Relaxed structures: Fm-3m Pt(110) on Pnma FeB(210)

3 cells of Pt(110) on 1 of FeB(210), with [001] along [001]; the film is strained by +3.4% and −4.2% in the plane and +0.4% along its normal. The learned potential PET-MAD placed the film on the substrate, for up to three pairs of terminations. DFT then relaxed up to 6 Å on each side of the interface, with the rest of the substrate held and the rest of the film rigid, and the same atoms of each slab alone.

The interface (B24Fe24Pt27), relaxed in r2SCAN+rVV10:
75
Lattice="4.0674 0 0 0 8.0003 0 0 0 38.4" pbc="T T F"
B 1.568 3.647 7.555
B 0.466 7.647 7.555
Fe 1.55 1.514 7.696
Fe 0.484 5.514 7.696
Fe 3.583 3.109 8.127
Fe 2.518 7.109 8.127
B 3.602 0.977 8.268
B 2.499 4.977 8.268
B 0.466 1.772 9.551
B 1.568 5.772 9.551
Fe 1.55 3.639 9.692
Fe 0.484 7.639 9.692
Fe 2.518 1.234 10.123
Fe 3.583 5.234 10.123
B 3.602 3.102 10.264
B 2.499 7.102 10.264
B 0.466 3.897 11.547
B 1.568 7.897 11.547
Fe 0.484 1.764 11.688
Fe 1.55 5.764 11.688
Fe 2.518 3.36 12.119
Fe 3.583 7.36 12.119
B 2.499 1.227 12.26
B 3.602 5.227 12.26
B 1.568 2.022 13.543
B 0.466 6.022 13.543
Fe 0.484 3.889 13.684
Fe 1.55 7.89 13.684
Fe 3.572 1.486 14.118
Fe 2.523 5.486 14.121
B 3.59 7.352 14.247
B 2.512 3.353 14.252
B 0.456 0.147 15.51
B 1.575 4.147 15.512
Fe 1.559 2.007 15.699
Fe 0.475 6.008 15.688
Fe 3.597 3.612 16.125
Fe 2.494 7.606 16.105
B 3.618 1.491 16.248
B 2.478 5.478 16.269
Fe 0.452 0.114 17.568
B 0.479 2.254 17.649
Fe 1.562 4.102 17.58
B 1.543 6.251 17.625
Fe 2.528 1.726 18.032
Fe 3.567 5.718 18.05
B 2.537 7.634 18.28
B 3.549 3.619 18.352
Pt 1.171 6.909 19.721
Pt 0.613 1.604 19.752
Pt 0.64 4.289 19.952
Pt 2.699 2.924 21.227
Pt 2.854 0.281 21.252
Pt 2.841 5.605 21.316
Pt 0.76 1.601 22.602
Pt 0.813 6.935 22.596
Pt 0.755 4.258 22.673
Pt 2.828 0.256 24.017
Pt 2.807 2.917 24.024
Pt 2.819 5.595 24.05
Pt 0.786 1.586 25.43
Pt 0.786 4.253 25.43
Pt 0.786 6.919 25.43
Pt 2.819 0.25 26.8
Pt 2.819 2.917 26.8
Pt 2.819 5.583 26.8
Pt 0.787 1.581 28.175
Pt 0.787 4.248 28.175
Pt 0.787 6.914 28.175
Pt 2.824 0.242 29.691
Pt 2.824 2.909 29.691
Pt 2.824 5.575 29.691
Pt 0.791 1.573 30.849
Pt 0.791 4.24 30.849
Pt 0.791 6.907 30.849

The strained slab of Fm-3m Pt(110) alone (Pt27), relaxed in r2SCAN+rVV10:
27
Lattice="4.0674 0 0 0 8.0003 0 0 0 24" pbc="T T F"
Pt 0.795 1.587 6.612
Pt 0.795 4.255 6.612
Pt 0.796 6.921 6.613
Pt 2.828 0.255 7.757
Pt 2.828 2.922 7.754
Pt 2.828 5.589 7.757
Pt 0.791 1.592 9.278
Pt 0.791 4.259 9.278
Pt 0.792 6.926 9.278
Pt 2.824 0.262 10.63
Pt 2.824 2.929 10.628
Pt 2.824 5.596 10.63
Pt 0.789 1.597 12.006
Pt 0.789 4.264 12.006
Pt 0.789 6.931 12.006
Pt 2.823 0.261 13.377
Pt 2.823 2.928 13.377
Pt 2.823 5.595 13.377
Pt 0.79 1.592 14.752
Pt 0.79 4.259 14.752
Pt 0.79 6.926 14.752
Pt 2.828 0.253 16.268
Pt 2.828 2.92 16.268
Pt 2.828 5.587 16.268
Pt 0.795 1.585 17.426
Pt 0.795 4.252 17.426
Pt 0.795 6.918 17.426
